Relaxed point defects in Ca2BeAs2 (Ibam)

Each is one defect in a periodic cell, named by the atoms that it adds and removes. Nearby atoms may have rearranged, and its site needn't be the most stable one. Unless it was free, the lattice is the bulk crystal's, which may come from another functional.

One As vacancy (As19Be10Ca20, charge +1), relaxed in r2SCAN+rVV10:
49
Lattice="5.9789 -3.0595 -8.8457 -5.9789 -3.0595 -8.8457 5.9789 9.1783 -2.9486" pbc="T T T"
Be 5.954 3.041 -19.237
Ca 4.313 1.204 -17.713
Be 5.977 3.065 -16.24
As -1.284 -4.85 -14.8
As 4.66 1.81 -14.772
Ca 4.332 4.926 -14.751
Ca 1.66 -4.257 -14.687
As 1.336 -1.268 -14.748
Ca 4.316 -1.203 -14.734
Ca 1.651 1.871 -14.742
As 7.308 4.318 -14.737
Be -0.003 -0.004 -13.273
Be 5.966 3.059 -13.277
Ca 1.667 -1.852 -11.787
As -1.339 -1.269 -11.788
As 1.325 1.238 -11.799
Ca 4.317 1.199 -11.795
As 7.292 1.787 -11.793
Ca 1.628 4.18 -11.799
As 4.631 4.325 -11.796
As 10.628 4.844 -11.805
Ca 7.629 4.916 -11.789
As 4.693 -1.798 -11.737
Be -0.01 -0.003 -10.326
Be 5.965 3.066 -10.33
Ca 1.666 1.845 -8.858
As 1.336 4.903 -8.92
Ca -1.662 -1.863 -8.849
As 1.302 -1.272 -8.843
Ca 4.276 -1.201 -8.846
As -1.345 1.241 -8.845
Ca 7.635 1.265 -8.843
As 4.666 1.78 -8.846
As 7.306 4.32 -8.842
Ca 4.332 4.928 -8.838
Be -0.009 0.002 -7.366
Be 5.97 3.067 -7.358
Ca 1.664 -1.855 -5.908
As -1.329 -1.255 -5.887
Ca 4.324 1.202 -5.905
As 1.32 1.27 -5.905
Ca 1.672 4.287 -5.922
As 4.65 4.319 -5.897
Ca 4.329 7.307 -5.892
As 7.323 7.974 -5.845
Be -0.001 0.004 -4.407
Ca 1.659 1.858 -2.998
Ca 4.304 4.904 -2.957
Be -0.013 -0.016 -1.41

One Ca vacancy (As20Be10Ca19, charge -2), loosely relaxed in r2SCAN+rVV10:
49
Lattice="5.9789 -3.0595 -8.8457 -5.9789 -3.0595 -8.8457 5.9789 9.1783 -2.9486" pbc="T T T"
Be 5.97 3.074 -19.185
Ca 4.327 1.206 -17.703
Be 5.987 3.079 -16.21
Ca 1.7 -4.272 -14.785
As 1.369 -1.247 -14.783
Ca 4.399 -1.239 -14.761
As 4.685 1.778 -14.774
Ca 1.702 1.894 -14.756
As -1.337 -4.844 -14.711
As 7.323 4.341 -14.75
Ca 4.372 5.016 -14.625
Be 0.042 0.033 -13.321
Be 5.993 3.022 -13.271
As -1.291 -1.226 -11.884
Ca 1.65 -1.779 -11.804
As 4.656 -1.767 -11.762
Ca 4.312 1.208 -11.816
As 1.369 1.307 -11.85
Ca -1.577 1.825 -11.79
As 7.349 1.775 -11.797
As 4.686 4.234 -11.806
Ca 1.723 4.299 -11.79
As 10.611 4.849 -11.789
Ca 7.601 4.917 -11.802
Be 5.986 3.03 -10.337
Be -0.327 -0.322 -10.084
Ca 4.35 5.01 -8.978
As 1.299 -1.312 -8.85
As -1.386 1.268 -8.853
As 7.315 4.349 -8.864
As 1.335 4.846 -8.855
As -4.687 -1.797 -8.825
Ca 4.301 -1.185 -8.821
Ca 7.629 1.163 -8.85
Ca 1.58 1.759 -8.845
As 4.638 1.802 -8.842
Be -0.344 -0.332 -7.63
Be 5.981 3.091 -7.405
Ca 1.643 -1.762 -5.905
Ca 4.335 1.227 -5.889
Ca 1.697 4.246 -5.915
As 4.685 4.374 -5.946
Ca 4.331 7.352 -5.901
As 7.337 7.94 -5.87
As -1.312 -1.222 -5.817
As 1.381 1.302 -5.833
Be 0.033 0.039 -4.376
Ca 1.742 1.84 -2.879
Be 0 0.028 -1.427

One interstitial Ca atom (As20Be10Ca21, charge +2), loosely relaxed in r2SCAN+rVV10:
51
Lattice="5.9789 -3.0595 -8.8457 -5.9789 -3.0595 -8.8457 5.9789 9.1783 -2.9486" pbc="T T T"
Be 5.993 3.068 -19.17
Ca 4.345 1.221 -17.685
Be 5.962 3.052 -16.185
Ca 4.33 -1.191 -14.751
As 4.64 1.808 -14.754
Ca 1.677 1.892 -14.75
As -1.359 -4.867 -14.727
As 1.368 -1.243 -14.741
As 7.296 4.312 -14.713
Ca 4.312 4.94 -14.713
Ca 1.935 -4.513 -14.527
Be 0.017 0.031 -13.256
Be 5.949 3.056 -13.272
Ca 1.598 -1.894 -11.826
As 4.622 -1.84 -11.825
As -1.354 -1.226 -11.772
As 1.342 1.239 -11.804
Ca 4.316 1.168 -11.834
As 7.296 1.804 -11.832
Ca 1.677 4.224 -11.797
As 4.639 4.307 -11.792
As 10.646 4.843 -11.792
Ca 7.615 4.88 -11.791
Be 5.959 3.065 -10.362
Be -0.002 0.009 -10.335
Ca 4.048 -1.454 -9.064
Ca 7.914 1.454 -9.071
As -4.61 -1.825 -8.857
As 1.245 -1.299 -8.862
As -1.238 1.301 -8.851
As 4.616 1.81 -8.873
As 7.311 4.326 -8.855
Ca 4.347 4.898 -8.863
Ca -1.651 -1.872 -8.842
Ca 1.663 1.851 -8.844
As 1.334 4.851 -8.844
Be 0.004 -0.002 -7.376
Ca 5.983 -0.001 -7.38
Be 5.992 3.046 -7.376
Ca 1.661 -1.856 -5.906
As -1.24 -1.302 -5.901
As 1.246 1.292 -5.89
Ca 1.635 4.292 -5.905
As 4.667 4.332 -5.911
Ca 4.345 7.307 -5.873
As 7.322 7.935 -5.898
Ca 4.049 1.45 -5.69
Be -0.003 -0.015 -4.416
Ca 4.344 4.926 -2.983
Ca 1.593 1.895 -2.927
Be 0.018 -0.033 -1.498

As in place of one Be atom (As21Be9Ca20, charge +3), loosely relaxed in r2SCAN+rVV10:
50
Lattice="5.9789 -3.0595 -8.8457 -5.9789 -3.0595 -8.8457 5.9789 9.1783 -2.9486" pbc="T T T"
As 5.983 3.057 -19.169
Ca 1.669 -1.833 -17.669
Ca 4.244 1.116 -17.554
Be 5.988 3.058 -16.058
Ca 1.644 1.842 -14.757
As -1.343 -4.895 -14.684
As 1.307 -1.262 -14.742
Ca 4.309 -1.203 -14.735
As 4.647 1.804 -14.71
As 7.323 4.323 -14.684
Ca 1.728 -4.166 -14.598
Ca 4.331 4.957 -14.634
Be -0.013 -0.002 -13.27
Be 5.981 3.048 -13.231
Ca 1.726 4.16 -11.942
As 10.616 4.889 -11.855
Ca 1.643 -1.848 -11.784
As 4.646 -1.806 -11.831
As -1.35 -1.269 -11.791
Ca 4.308 1.198 -11.805
As 1.308 1.256 -11.8
Ca -1.675 1.816 -11.769
As 7.309 1.798 -11.767
As 4.648 4.31 -11.767
Ca 7.58 4.938 -11.753
Be -0.01 -0.002 -10.329
Be 5.982 3.031 -10.309
Ca 4.244 -1.123 -8.989
As -4.619 -1.851 -8.913
As 1.328 -1.256 -8.855
As -1.326 1.26 -8.852
Ca 1.667 1.827 -8.871
Ca 4.383 4.927 -8.861
Ca -1.595 -1.872 -8.832
As 4.653 1.794 -8.844
As 7.306 4.311 -8.839
As 1.358 4.905 -8.785
Be 0.001 0.026 -7.385
Be 5.968 3.055 -7.367
Ca 4.329 7.275 -6.009
As 7.323 7.907 -5.959
Ca 1.6 -1.882 -5.942
As -1.332 -1.255 -5.927
Ca 4.301 1.238 -5.924
As 1.329 1.256 -5.926
As 4.628 4.323 -5.903
Ca 1.661 4.228 -5.791
Be 0.001 0.004 -4.46
Ca 1.663 1.887 -3.058
Be 0.011 -0.002 -1.644
